Relaxed surfaces of OsIr5Ni10Te32 (C2)

Miller indices refer to the conventional cell with roughly a = 27.1 Å, b = 15.7 Å, c = 5.5 Å, beta = 90.5°. A slab's termination, or an adsorbate's site, needn't be the most stable one. Unless it was free, the lattice is the bulk crystal's, which may come from another functional.

A (001) slab (10 Ir, 20 Ni, 2 Os and 64 Te atoms), relaxed in r2SCAN:
96
Lattice="15.6655 0 0 -7.9874 13.4763 0 0 0 22.9315" pbc="T T F"
Te 5.505 12.59 7.086
Te 7.834 9.127 7.338
Te -6.056 12.36 7.326
Te -0.11 2.247 7.373
Te 3.922 2.308 7.388
Te 7.799 2.419 7.365
Te 11.653 2.417 7.411
Te -1.924 5.669 7.411
Te 1.897 5.741 7.378
Te 5.83 5.747 7.377
Te 9.711 5.71 7.378
Te -3.936 9.096 7.375
Te -0.087 9.076 7.438
Te 3.846 9.197 7.362
Te -2.157 12.385 7.371
Te 1.78 12.456 7.36
Ni 11.654 0.173 8.635
Ir 5.882 10.482 8.638
Os 7.457 13.276 8.626
Ni 3.856 0.048 8.655
Ir 7.772 0.126 8.705
Ni -2.023 3.43 8.706
Ir 1.88 3.408 8.709
Ni 5.824 3.506 8.677
Ni 9.709 3.51 8.722
Ir -3.946 6.815 8.729
Ni -0.045 6.85 8.735
Ir 3.877 6.925 8.738
Ni 7.768 6.893 8.67
Ni -5.907 10.172 8.693
Ni -2.036 10.187 8.725
Ni 1.844 10.24 8.688
Te 5.733 1.272 9.932
Te 7.738 4.658 9.898
Te -4.005 11.314 9.907
Te 3.747 11.446 9.904
Te 1.832 1.083 9.967
Te 13.61 1.193 9.969
Te 9.712 1.312 10.038
Te 11.668 4.538 10.044
Te -0.113 4.6 9.954
Te 1.852 8.027 10.004
Te 9.7 7.964 9.977
Te 5.86 8.12 9.992
Te -0.138 11.323 10.037
Te 3.849 4.614 10.058
Te -1.998 7.989 10.066
Te 7.871 11.25 10.17
Te 5.929 12.356 12.762
Te 8.156 2.203 12.866
Te 2.271 5.513 12.873
Te 6.225 5.535 12.927
Te 10.076 5.504 12.895
Te -3.558 8.873 12.894
Te 4.262 9.03 12.939
Te -1.78 12.201 12.888
Te 0.263 1.977 12.965
Te 4.279 2.097 12.978
Te 12.04 2.173 13.025
Te -1.564 5.429 12.999
Te 0.327 8.881 13.034
Te 8.2 8.908 13.028
Te -5.649 12.165 12.963
Te 2.17 12.255 12.955
Ir 2.238 3.204 14.222
Ni 6.181 3.303 14.196
Ni 10.067 3.292 14.207
Ir -3.589 6.599 14.226
Ir 4.245 6.715 14.194
Ni 8.133 6.656 14.243
Ni -1.666 9.991 14.209
Ni -3.74 13.334 14.226
Ir 0.152 13.406 14.202
Ni 4.04 13.43 14.238
Ni -1.66 3.191 14.276
Ni 0.311 6.647 14.254
Ni -5.528 9.963 14.297
Ni 2.234 10.046 14.262
Ir 6.283 10.253 14.294
Os 7.884 13.033 14.305
Te 6.123 1.085 15.521
Te 0.251 4.4 15.543
Te 8.117 4.402 15.493
Te -3.598 11.106 15.521
Te 2.254 0.9 15.559
Te 13.985 0.941 15.605
Te 10.097 1.101 15.556
Te 12.019 4.308 15.56
Te 4.236 4.408 15.554
Te 10.073 7.731 15.572
Te -1.631 7.792 15.567
Te 2.236 7.794 15.554
Te 6.215 7.847 15.569
Te 0.225 11.114 15.554
Te 4.122 11.242 15.593
Te 8.288 11.004 15.845

A (001) slab with H added as an adsorbate (1 H, 10 Ir, 20 Ni, 2 Os and 64 Te atoms), relaxed in r2SCAN with the first 48 atoms held:
97
Lattice="7.6781 13.4763 0 -15.6655 0 0 0 0 22.9315" pbc="T T F"
Te 5.505 12.59 5.836
Te -0.11 2.247 6.123
Te -11.743 2.308 6.138
Te -7.867 2.419 6.115
Te -9.836 5.747 6.127
Te -5.954 5.71 6.128
Te 1.897 5.741 6.128
Te -7.832 9.127 6.088
Te -3.936 9.096 6.125
Te 3.846 9.197 6.112
Te -6.056 12.36 6.076
Te -2.157 12.385 6.121
Te 1.78 12.456 6.11
Te -4.012 2.417 6.161
Te -1.924 5.669 6.161
Te -0.087 9.076 6.188
Ni -11.809 0.048 7.405
Ni -4.012 0.173 7.385
Ni -9.842 3.506 7.427
Ni -7.898 6.893 7.42
Ni -5.907 10.172 7.443
Ni 1.844 10.24 7.438
Ir 5.882 10.482 7.388
Os 7.457 13.276 7.376
Ir -7.894 0.126 7.455
Ni -2.023 3.43 7.456
Ir 1.88 3.408 7.459
Ni -5.956 3.51 7.472
Ir -3.946 6.815 7.479
Ni -0.045 6.85 7.485
Ir 3.877 6.925 7.488
Ni -2.036 10.187 7.475
Te -7.928 4.658 8.648
Te -13.834 1.083 8.717
Te -2.055 1.193 8.719
Te -9.933 1.272 8.682
Te -0.113 4.6 8.704
Te -5.965 7.964 8.727
Te -9.805 8.12 8.742
Te -4.005 11.314 8.657
Te 3.747 11.446 8.654
Te -5.954 1.312 8.788
Te -3.997 4.538 8.794
Te -11.816 4.614 8.808
Te -1.998 7.989 8.816
Te 1.852 8.027 8.754
Te -0.138 11.323 8.787
Te -7.795 11.25 8.92
Te 2.006 5.649 11.537
Te -7.683 2.312 11.572
Te -9.67 5.627 11.619
Te -5.821 5.612 11.589
Te -1.845 5.628 11.631
Te -3.875 9.068 11.585
Te 3.939 9.059 11.569
Te -1.978 12.364 11.584
Te 2.018 12.365 11.645
Te 0.069 2.219 11.74
Te -11.567 2.255 11.684
Te -3.818 2.283 11.717
Te -7.746 8.958 11.736
Te 0.034 9.03 11.714
Te 5.91 12.451 11.769
Te -5.915 12.43 11.853
Ir -7.676 0.034 12.899
Ni -9.646 3.411 12.915
Ni -5.771 3.399 12.908
Ni -7.756 6.715 12.949
Ir -11.678 6.766 12.873
Ir -3.854 6.78 12.898
Ni 0.061 6.785 12.912
Ni -1.931 10.148 12.9
Ni 1.978 10.141 12.93
Ni -11.563 0.034 12.976
Ni -3.791 0.067 12.984
Ir -13.567 3.401 12.957
Ni -1.898 3.41 12.964
Ir -9.745 10.11 12.997
Ni -5.828 10.125 12.981
Os -15.534 0.055 13.443
Te -7.704 4.481 14.212
Te 0.05 4.569 14.248
Te -1.875 7.935 14.236
Te 2.004 7.893 14.227
Te -3.847 11.24 14.226
Te -0.002 11.223 14.245
Te -9.656 1.199 14.251
Te -5.734 1.204 14.269
Te -11.57 4.529 14.292
Te -3.866 4.503 14.258
Te -9.703 7.8 14.319
Te -5.853 7.886 14.263
Te 3.871 11.282 14.282
Te -13.371 1.208 14.429
Te -1.989 1.265 14.387
Te -7.749 11.085 14.443
H -15.534 0.057 15.039

A (001) slab with H added as an adsorbate (1 H, 10 Ir, 20 Ni, 2 Os and 64 Te atoms), relaxed in r2SCAN with the first 48 atoms held:
97
Lattice="7.6781 13.4763 0 -15.6655 0 0 0 0 22.9315" pbc="T T F"
Te 5.505 12.59 5.836
Te -0.11 2.247 6.123
Te -11.743 2.308 6.138
Te -7.867 2.419 6.115
Te -9.836 5.747 6.127
Te -5.954 5.71 6.128
Te 1.897 5.741 6.128
Te -7.832 9.127 6.088
Te -3.936 9.096 6.125
Te 3.846 9.197 6.112
Te -6.056 12.36 6.076
Te -2.157 12.385 6.121
Te 1.78 12.456 6.11
Te -4.012 2.417 6.161
Te -1.924 5.669 6.161
Te -0.087 9.076 6.188
Ni -11.809 0.048 7.405
Ni -4.012 0.173 7.385
Ni -9.842 3.506 7.427
Ni -7.898 6.893 7.42
Ni -5.907 10.172 7.443
Ni 1.844 10.24 7.438
Ir 5.882 10.482 7.388
Os 7.457 13.276 7.376
Ir -7.894 0.126 7.455
Ni -2.023 3.43 7.456
Ir 1.88 3.408 7.459
Ni -5.956 3.51 7.472
Ir -3.946 6.815 7.479
Ni -0.045 6.85 7.485
Ir 3.877 6.925 7.488
Ni -2.036 10.187 7.475
Te -7.928 4.658 8.648
Te -13.834 1.083 8.717
Te -2.055 1.193 8.719
Te -9.933 1.272 8.682
Te -0.113 4.6 8.704
Te -5.965 7.964 8.727
Te -9.805 8.12 8.742
Te -4.005 11.314 8.657
Te 3.747 11.446 8.654
Te -5.954 1.312 8.788
Te -3.997 4.538 8.794
Te -11.816 4.614 8.808
Te -1.998 7.989 8.816
Te 1.852 8.027 8.754
Te -0.138 11.323 8.787
Te -7.795 11.25 8.92
Te 0.052 2.294 11.479
Te -7.557 2.235 11.619
Te -5.714 5.585 11.63
Te -3.716 9.047 11.645
Te -1.74 12.265 11.637
Te -11.468 2.103 11.715
Te 2.112 5.444 11.68
Te -9.556 5.531 11.675
Te -1.746 5.609 11.69
Te 2.237 12.289 11.745
Te -5.628 12.421 11.703
Te -3.706 2.219 11.783
Te 0.239 8.912 11.794
Te 4.145 8.979 11.784
Te -7.614 8.964 11.877
Te 6.125 12.415 11.87
Ni -5.667 3.363 12.949
Ir -3.754 6.763 12.949
Ir -13.6 3.062 12.992
Ni -9.559 3.301 12.954
Ni -1.805 3.39 12.969
Ir -11.577 6.605 12.98
Ni -7.645 6.669 12.996
Ni 0.196 6.666 13.006
Ni -1.733 10.062 12.954
Ni 2.142 10.057 13.047
Ni -5.653 10.162 13
Ni -3.666 13.402 13.032
Ir 0.211 13.441 12.962
Ni -3.574 0.028 13.077
Os -15.157 0.295 13.057
Ir -9.567 10.125 13.321
Te -7.624 4.42 14.244
Te -9.462 1.111 14.309
Te -5.547 1.18 14.322
Te -11.57 4.31 14.298
Te 0.129 4.42 14.316
Te -3.766 4.473 14.291
Te 2.121 7.789 14.33
Te -5.748 7.894 14.292
Te -1.739 7.857 14.297
Te -3.651 11.165 14.272
Te 0.163 11.157 14.321
Te -1.634 1.235 14.382
Te -9.585 7.635 14.415
Te 3.93 11.308 14.415
Te -7.437 11.392 14.41
Te -13.179 0.994 14.569
H -9.536 10.105 14.892

A (001) slab with S added as an adsorbate (10 Ir, 20 Ni, 2 Os, 1 S and 64 Te atoms), relaxed in r2SCAN with the first 48 atoms held:
97
Lattice="7.6781 13.4763 0 -15.6655 0 0 0 0 22.9315" pbc="T T F"
Te 5.505 12.59 5.836
Te -0.11 2.247 6.123
Te -11.743 2.308 6.138
Te -7.867 2.419 6.115
Te -9.836 5.747 6.127
Te -5.954 5.71 6.128
Te 1.897 5.741 6.128
Te -7.832 9.127 6.088
Te -3.936 9.096 6.125
Te 3.846 9.197 6.112
Te -6.056 12.36 6.076
Te -2.157 12.385 6.121
Te 1.78 12.456 6.11
Te -4.012 2.417 6.161
Te -1.924 5.669 6.161
Te -0.087 9.076 6.188
Ni -11.809 0.048 7.405
Ni -4.012 0.173 7.385
Ni -9.842 3.506 7.427
Ni -7.898 6.893 7.42
Ni -5.907 10.172 7.443
Ni 1.844 10.24 7.438
Ir 5.882 10.482 7.388
Os 7.457 13.276 7.376
Ir -7.894 0.126 7.455
Ni -2.023 3.43 7.456
Ir 1.88 3.408 7.459
Ni -5.956 3.51 7.472
Ir -3.946 6.815 7.479
Ni -0.045 6.85 7.485
Ir 3.877 6.925 7.488
Ni -2.036 10.187 7.475
Te -7.928 4.658 8.648
Te -13.834 1.083 8.717
Te -2.055 1.193 8.719
Te -9.933 1.272 8.682
Te -0.113 4.6 8.704
Te -5.965 7.964 8.727
Te -9.805 8.12 8.742
Te -4.005 11.314 8.657
Te 3.747 11.446 8.654
Te -5.954 1.312 8.788
Te -3.997 4.538 8.794
Te -11.816 4.614 8.808
Te -1.998 7.989 8.816
Te 1.852 8.027 8.754
Te -0.138 11.323 8.787
Te -7.795 11.25 8.92
Te -1.783 12.242 11.542
Te 5.921 12.324 11.507
Te -7.505 2.255 11.611
Te -3.558 8.834 11.638
Te 2.162 12.303 11.606
Te -9.495 5.537 11.73
Te -5.572 5.51 11.684
Te 4.25 8.987 11.716
Te -5.654 12.121 11.695
Te 0.28 1.927 11.769
Te -11.409 2.12 11.759
Te -3.578 2.198 11.812
Te -7.476 8.874 11.773
Te 0.332 8.894 11.77
Te 2.158 5.473 11.895
Te -1.465 5.398 11.984
Ni -1.688 10.035 12.884
Ni 2.257 10.111 12.943
Ni -3.733 13.3 12.929
Ir 0.146 13.432 12.888
Ni 4.035 13.409 12.945
Ni -9.496 3.308 12.978
Ni -5.572 3.298 12.981
Ni -7.541 6.64 13.015
Ir -3.579 6.592 13.04
Ni -5.536 9.926 13.042
Ir -9.385 10.219 13.046
Ir -13.431 3.109 13.122
Ir -11.455 6.697 13.061
Os -7.784 12.971 13.057
Ni -1.624 3.1 13.176
Ni 0.313 6.858 13.258
Te -9.544 1.057 14.239
Te -3.594 11.082 14.241
Te 0.222 11.145 14.225
Te -13.357 0.738 14.344
Te -5.566 1.073 14.272
Te -7.538 4.387 14.271
Te -5.611 7.717 14.35
Te 4.12 11.245 14.329
Te -1.718 0.792 14.407
Te -3.629 4.299 14.38
Te -11.423 4.378 14.404
Te -9.43 7.835 14.364
Te -1.74 7.949 14.385
Te 2.322 7.999 14.387
Te -7.382 10.946 14.6
Te 0.279 3.518 14.837
S 0.267 5.873 15.241

A (001) slab with S added as an adsorbate (10 Ir, 20 Ni, 2 Os, 1 S and 64 Te atoms), relaxed in r2SCAN with the first 48 atoms held:
97
Lattice="7.6781 13.4763 0 -15.6655 0 0 0 0 22.9315" pbc="T T F"
Te 5.505 12.59 5.836
Te -0.11 2.247 6.123
Te -11.743 2.308 6.138
Te -7.867 2.419 6.115
Te -9.836 5.747 6.127
Te -5.954 5.71 6.128
Te 1.897 5.741 6.128
Te -7.832 9.127 6.088
Te -3.936 9.096 6.125
Te 3.846 9.197 6.112
Te -6.056 12.36 6.076
Te -2.157 12.385 6.121
Te 1.78 12.456 6.11
Te -4.012 2.417 6.161
Te -1.924 5.669 6.161
Te -0.087 9.076 6.188
Ni -11.809 0.048 7.405
Ni -4.012 0.173 7.385
Ni -9.842 3.506 7.427
Ni -7.898 6.893 7.42
Ni -5.907 10.172 7.443
Ni 1.844 10.24 7.438
Ir 5.882 10.482 7.388
Os 7.457 13.276 7.376
Ir -7.894 0.126 7.455
Ni -2.023 3.43 7.456
Ir 1.88 3.408 7.459
Ni -5.956 3.51 7.472
Ir -3.946 6.815 7.479
Ni -0.045 6.85 7.485
Ir 3.877 6.925 7.488
Ni -2.036 10.187 7.475
Te -7.928 4.658 8.648
Te -13.834 1.083 8.717
Te -2.055 1.193 8.719
Te -9.933 1.272 8.682
Te -0.113 4.6 8.704
Te -5.965 7.964 8.727
Te -9.805 8.12 8.742
Te -4.005 11.314 8.657
Te 3.747 11.446 8.654
Te -5.954 1.312 8.788
Te -3.997 4.538 8.794
Te -11.816 4.614 8.808
Te -1.998 7.989 8.816
Te 1.852 8.027 8.754
Te -0.138 11.323 8.787
Te -7.795 11.25 8.92
Te -3.766 9.018 11.517
Te -7.637 2.27 11.581
Te -9.627 5.578 11.63
Te -5.777 5.57 11.568
Te -1.785 5.62 11.579
Te 2.056 5.575 11.558
Te 4.002 9.009 11.608
Te -1.948 12.337 11.605
Te -11.53 2.208 11.716
Te -3.757 2.239 11.73
Te 0.105 8.995 11.696
Te 2.07 12.326 11.69
Te 0.118 2.122 11.788
Te -7.691 8.941 11.765
Te 5.924 12.391 11.845
Te -5.902 12.415 11.886
Ir -7.642 0.002 12.92
Ni -9.605 3.369 12.932
Ni -5.725 3.363 12.905
Ni -1.835 3.42 12.918
Ir -11.633 6.702 12.901
Ni -7.707 6.672 12.944
Ir -3.803 6.752 12.853
Ni 0.11 6.755 12.895
Ni -5.714 10.082 12.933
Ni -1.866 10.103 12.878
Ni 2.036 10.104 12.948
Ir -13.535 3.332 12.995
Ni -3.859 13.469 13.01
Ni -3.771 0.022 13.051
Ir -9.708 10.056 13.072
Os -7.865 13.452 13.499
Te -7.657 4.445 14.212
Te -3.807 4.485 14.225
Te 0.083 4.552 14.24
Te -5.791 7.865 14.227
Te -1.832 7.895 14.221
Te 2.043 7.851 14.229
Te -3.787 11.18 14.21
Te 0.047 11.178 14.247
Te -9.627 1.165 14.271
Te -5.724 1.191 14.305
Te -11.538 4.466 14.319
Te -9.657 7.717 14.346
Te 3.914 11.236 14.345
Te -2.011 1.298 14.406
Te -13.37 1.134 14.49
Te -7.731 10.967 14.538
S 7.071 12.994 15.727

A (001) slab with S added as an adsorbate (10 Ir, 20 Ni, 2 Os, 1 S and 64 Te atoms), relaxed in r2SCAN with the first 48 atoms held:
97
Lattice="7.6781 13.4763 0 -15.6655 0 0 0 0 22.9315" pbc="T T F"
Te 5.505 12.59 5.836
Te -0.11 2.247 6.123
Te -11.743 2.308 6.138
Te -7.867 2.419 6.115
Te -9.836 5.747 6.127
Te -5.954 5.71 6.128
Te 1.897 5.741 6.128
Te -7.832 9.127 6.088
Te -3.936 9.096 6.125
Te 3.846 9.197 6.112
Te -6.056 12.36 6.076
Te -2.157 12.385 6.121
Te 1.78 12.456 6.11
Te -4.012 2.417 6.161
Te -1.924 5.669 6.161
Te -0.087 9.076 6.188
Ni -11.809 0.048 7.405
Ni -4.012 0.173 7.385
Ni -9.842 3.506 7.427
Ni -7.898 6.893 7.42
Ni -5.907 10.172 7.443
Ni 1.844 10.24 7.438
Ir 5.882 10.482 7.388
Os 7.457 13.276 7.376
Ir -7.894 0.126 7.455
Ni -2.023 3.43 7.456
Ir 1.88 3.408 7.459
Ni -5.956 3.51 7.472
Ir -3.946 6.815 7.479
Ni -0.045 6.85 7.485
Ir 3.877 6.925 7.488
Ni -2.036 10.187 7.475
Te -7.928 4.658 8.648
Te -13.834 1.083 8.717
Te -2.055 1.193 8.719
Te -9.933 1.272 8.682
Te -0.113 4.6 8.704
Te -5.965 7.964 8.727
Te -9.805 8.12 8.742
Te -4.005 11.314 8.657
Te 3.747 11.446 8.654
Te -5.954 1.312 8.788
Te -3.997 4.538 8.794
Te -11.816 4.614 8.808
Te -1.998 7.989 8.816
Te 1.852 8.027 8.754
Te -0.138 11.323 8.787
Te -7.795 11.25 8.92
Te 0.098 2.306 11.477
Te -5.677 5.574 11.643
Te -3.655 9.028 11.634
Te -11.429 2.099 11.748
Te -7.523 2.227 11.658
Te 2.145 5.446 11.679
Te -9.518 5.528 11.701
Te -1.713 5.609 11.694
Te 4.131 8.942 11.681
Te -1.708 12.263 11.673
Te -5.599 12.41 11.704
Te -3.673 2.216 11.796
Te -7.559 8.936 11.779
Te 0.269 8.911 11.802
Te 2.287 12.277 11.79
Te 6.14 12.445 11.752
Ir -13.565 3.072 12.998
Ni -9.521 3.3 12.986
Ni -5.627 3.359 12.974
Ni -1.767 3.389 12.971
Ir -11.547 6.618 12.965
Ni -7.615 6.683 12.99
Ni 0.228 6.669 13.009
Ir -3.725 6.761 12.959
Ni 2.189 10.044 13.046
Ir -9.567 10.11 13.043
Ni -5.623 10.137 12.987
Ni -1.706 10.055 12.972
Ir 0.251 13.431 13.002
Ni -3.525 0.019 13.081
Os -15.152 0.294 13.053
Ni -3.646 13.39 13.054
Te -9.438 1.099 14.335
Te -5.495 1.168 14.345
Te -11.535 4.33 14.311
Te -7.584 4.44 14.26
Te 0.166 4.426 14.324
Te -3.724 4.471 14.302
Te 2.163 7.789 14.333
Te -5.733 7.904 14.293
Te -1.711 7.851 14.311
Te -3.656 11.143 14.28
Te 0.209 11.136 14.338
Te -7.581 11.346 14.289
Te -1.6 1.232 14.379
Te -9.563 7.779 14.353
Te 4.08 11.234 14.368
Te -13.176 0.98 14.572
S -7.518 11.33 16.558

A (001) slab (10 Ir, 20 Ni, 2 Os and 64 Te atoms), relaxed in r2SCAN with the first 48 atoms held:
96
Lattice="7.6781 13.4763 0 -15.6655 0 0 0 0 22.9315" pbc="T T F"
Te 5.505 12.59 5.836
Te -0.11 2.247 6.123
Te -11.743 2.308 6.138
Te -7.867 2.419 6.115
Te -9.836 5.747 6.127
Te -5.954 5.71 6.128
Te 1.897 5.741 6.128
Te -7.832 9.127 6.088
Te -3.936 9.096 6.125
Te 3.846 9.197 6.112
Te -6.056 12.36 6.076
Te -2.157 12.385 6.121
Te 1.78 12.456 6.11
Te -4.012 2.417 6.161
Te -1.924 5.669 6.161
Te -0.087 9.076 6.188
Ni -11.809 0.048 7.405
Ni -4.012 0.173 7.385
Ni -9.842 3.506 7.427
Ni -7.898 6.893 7.42
Ni -5.907 10.172 7.443
Ni 1.844 10.24 7.438
Ir 5.882 10.482 7.388
Os 7.457 13.276 7.376
Ir -7.894 0.126 7.455
Ni -2.023 3.43 7.456
Ir 1.88 3.408 7.459
Ni -5.956 3.51 7.472
Ir -3.946 6.815 7.479
Ni -0.045 6.85 7.485
Ir 3.877 6.925 7.488
Ni -2.036 10.187 7.475
Te -7.928 4.658 8.648
Te -13.834 1.083 8.717
Te -2.055 1.193 8.719
Te -9.933 1.272 8.682
Te -0.113 4.6 8.704
Te -5.965 7.964 8.727
Te -9.805 8.12 8.742
Te -4.005 11.314 8.657
Te 3.747 11.446 8.654
Te -5.954 1.312 8.788
Te -3.997 4.538 8.794
Te -11.816 4.614 8.808
Te -1.998 7.989 8.816
Te 1.852 8.027 8.754
Te -0.138 11.323 8.787
Te -7.795 11.25 8.92
Te 6.046 12.31 11.548
Te -7.381 2.15 11.689
Te -5.456 5.448 11.708
Te -9.302 5.476 11.743
Te 2.403 5.464 11.684
Te -3.435 8.819 11.715
Te 4.385 8.979 11.745
Te -1.656 12.141 11.702
Te 0.395 1.93 11.768
Te -11.246 2.036 11.794
Te -3.492 2.119 11.83
Te -1.422 5.371 11.817
Te 0.458 8.823 11.846
Te -7.332 8.86 11.829
Te -5.522 12.095 11.768
Te 2.3 12.195 11.768
Ir -13.292 3.151 13.02
Ni -9.348 3.244 13.017
Ni -5.463 3.237 13.018
Ir -3.449 6.538 13.036
Ir -11.283 6.662 12.993
Ni -1.533 9.933 13.02
Ni -3.612 13.271 13.035
Ir 0.283 13.345 13.013
Ni 4.169 13.378 13.047
Ni -1.524 3.132 13.089
Ni -7.394 6.606 13.052
Ni 0.45 6.592 13.072
Ni -5.396 9.904 13.11
Ni 2.365 9.988 13.077
Ir -9.257 10.21 13.078
Os -7.657 12.985 13.078
Te -9.411 1.02 14.337
Te -7.407 4.351 14.307
Te -3.461 11.044 14.335
Te -13.285 0.844 14.356
Te -1.545 0.883 14.415
Te -5.439 1.046 14.365
Te -3.511 4.251 14.373
Te 0.392 4.342 14.358
Te -11.296 4.357 14.362
Te -5.452 7.672 14.388
Te -1.497 7.736 14.379
Te 2.379 7.737 14.37
Te -9.314 7.806 14.368
Te 0.355 11.057 14.368
Te 4.256 11.19 14.398
Te -7.253 10.96 14.632

A (001) slab with S added as an adsorbate (10 Ir, 20 Ni, 2 Os, 1 S and 64 Te atoms), relaxed in r2SCAN with the first 48 atoms held:
97
Lattice="7.6781 13.4763 0 -15.6655 0 0 0 0 22.9315" pbc="T T F"
Te 5.505 12.59 5.836
Te -0.11 2.247 6.123
Te -11.743 2.308 6.138
Te -7.867 2.419 6.115
Te -9.836 5.747 6.127
Te -5.954 5.71 6.128
Te 1.897 5.741 6.128
Te -7.832 9.127 6.088
Te -3.936 9.096 6.125
Te 3.846 9.197 6.112
Te -6.056 12.36 6.076
Te -2.157 12.385 6.121
Te 1.78 12.456 6.11
Te -4.012 2.417 6.161
Te -1.924 5.669 6.161
Te -0.087 9.076 6.188
Ni -11.809 0.048 7.405
Ni -4.012 0.173 7.385
Ni -9.842 3.506 7.427
Ni -7.898 6.893 7.42
Ni -5.907 10.172 7.443
Ni 1.844 10.24 7.438
Ir 5.882 10.482 7.388
Os 7.457 13.276 7.376
Ir -7.894 0.126 7.455
Ni -2.023 3.43 7.456
Ir 1.88 3.408 7.459
Ni -5.956 3.51 7.472
Ir -3.946 6.815 7.479
Ni -0.045 6.85 7.485
Ir 3.877 6.925 7.488
Ni -2.036 10.187 7.475
Te -7.928 4.658 8.648
Te -13.834 1.083 8.717
Te -2.055 1.193 8.719
Te -9.933 1.272 8.682
Te -0.113 4.6 8.704
Te -5.965 7.964 8.727
Te -9.805 8.12 8.742
Te -4.005 11.314 8.657
Te 3.747 11.446 8.654
Te -5.954 1.312 8.788
Te -3.997 4.538 8.794
Te -11.816 4.614 8.808
Te -1.998 7.989 8.816
Te 1.852 8.027 8.754
Te -0.138 11.323 8.787
Te -7.795 11.25 8.92
Te 0.08 2.274 11.446
Te -3.765 8.973 11.518
Te -7.57 2.166 11.646
Te -5.77 5.501 11.6
Te -1.811 5.545 11.574
Te -1.718 12.227 11.61
Te -11.457 2.087 11.697
Te 2.128 5.432 11.672
Te -9.601 5.538 11.706
Te -5.624 12.377 11.654
Te -3.723 2.125 11.787
Te -7.644 8.907 11.778
Te 0.209 8.856 11.753
Te 6.154 12.42 11.774
Te 4.072 9.027 11.918
Te 2.298 12.17 11.973
Ni -1.806 3.354 12.898
Ni 0.134 6.574 12.91
Ir -3.804 6.706 12.866
Ni -1.805 10.011 12.861
Ni -5.664 10.114 12.898
Os -15.134 0.273 13.017
Ir -13.583 3.048 12.977
Ni -9.569 3.284 12.959
Ni -5.679 3.293 12.958
Ir -11.601 6.62 13.043
Ni -7.682 6.651 12.981
Ni -3.672 13.375 13
Ir 0.196 13.386 13.021
Ir -9.514 10.149 13.146
Ni 4.189 13.473 13.172
Ni 1.945 9.903 13.256
Te -7.633 4.405 14.244
Te -3.761 4.434 14.236
Te -1.788 7.798 14.194
Te -5.768 7.877 14.222
Te -3.682 11.121 14.206
Te -9.496 1.09 14.31
Te -11.561 4.285 14.314
Te 0.106 4.38 14.272
Te -7.425 11.317 14.332
Te -5.538 1.115 14.366
Te -1.551 1.273 14.38
Te 1.981 7.583 14.368
Te -9.584 7.754 14.409
Te -0.041 11.117 14.372
Te -13.177 0.969 14.544
Te 4.794 11.629 14.847
S 2.753 10.454 15.245

A (001) slab with S added as an adsorbate (10 Ir, 20 Ni, 2 Os, 1 S and 64 Te atoms), relaxed in r2SCAN with the first 48 atoms held:
97
Lattice="7.6781 13.4763 0 -15.6655 0 0 0 0 22.9315" pbc="T T F"
Te 5.505 12.59 5.836
Te -0.11 2.247 6.123
Te -11.743 2.308 6.138
Te -7.867 2.419 6.115
Te -9.836 5.747 6.127
Te -5.954 5.71 6.128
Te 1.897 5.741 6.128
Te -7.832 9.127 6.088
Te -3.936 9.096 6.125
Te 3.846 9.197 6.112
Te -6.056 12.36 6.076
Te -2.157 12.385 6.121
Te 1.78 12.456 6.11
Te -4.012 2.417 6.161
Te -1.924 5.669 6.161
Te -0.087 9.076 6.188
Ni -11.809 0.048 7.405
Ni -4.012 0.173 7.385
Ni -9.842 3.506 7.427
Ni -7.898 6.893 7.42
Ni -5.907 10.172 7.443
Ni 1.844 10.24 7.438
Ir 5.882 10.482 7.388
Os 7.457 13.276 7.376
Ir -7.894 0.126 7.455
Ni -2.023 3.43 7.456
Ir 1.88 3.408 7.459
Ni -5.956 3.51 7.472
Ir -3.946 6.815 7.479
Ni -0.045 6.85 7.485
Ir 3.877 6.925 7.488
Ni -2.036 10.187 7.475
Te -7.928 4.658 8.648
Te -13.834 1.083 8.717
Te -2.055 1.193 8.719
Te -9.933 1.272 8.682
Te -0.113 4.6 8.704
Te -5.965 7.964 8.727
Te -9.805 8.12 8.742
Te -4.005 11.314 8.657
Te 3.747 11.446 8.654
Te -5.954 1.312 8.788
Te -3.997 4.538 8.794
Te -11.816 4.614 8.808
Te -1.998 7.989 8.816
Te 1.852 8.027 8.754
Te -0.138 11.323 8.787
Te -7.795 11.25 8.92
Te 0.03 2.297 11.468
Te -5.704 5.512 11.469
Te -1.914 5.546 11.528
Te -7.66 2.231 11.6
Te -3.802 9.046 11.611
Te -1.815 12.247 11.621
Te -11.543 2.119 11.718
Te -3.785 2.192 11.677
Te 2.039 5.499 11.746
Te -9.636 5.582 11.729
Te 4.035 8.992 11.742
Te 2.16 12.269 11.75
Te -5.721 12.393 11.702
Te 6.068 12.437 11.768
Te 0.191 8.846 11.854
Te -7.723 8.909 11.859
Ni -5.724 3.354 12.869
Ni -1.896 3.374 12.878
Ni -7.591 6.601 12.856
Ni -0.004 6.57 12.895
Ir -3.839 6.736 12.86
Ni -1.818 10.051 12.942
Ni -3.638 0.043 12.994
Ir -13.659 3.087 13.016
Ni -9.636 3.318 12.955
Ni -5.757 10.146 12.977
Ni -3.753 13.399 13.016
Ir 0.124 13.439 12.957
Os -15.231 0.293 13.059
Ir -11.643 6.686 13.072
Ni 2.1 10.081 13.109
Ir -9.685 10.165 13.143
Te -7.667 4.461 14.183
Te -3.838 4.463 14.23
Te -1.807 7.81 14.235
Te -5.854 7.859 14.231
Te -3.753 11.16 14.245
Te -9.552 1.116 14.292
Te -5.604 1.188 14.266
Te -1.726 1.235 14.315
Te -11.62 4.341 14.329
Te 0.012 4.434 14.266
Te 0.072 11.159 14.327
Te -7.618 11.344 14.373
Te 3.959 11.363 14.353
Te -13.265 0.992 14.571
Te -9.88 7.955 14.631
Te 2.265 7.968 14.585
S 4.003 8.484 16.269
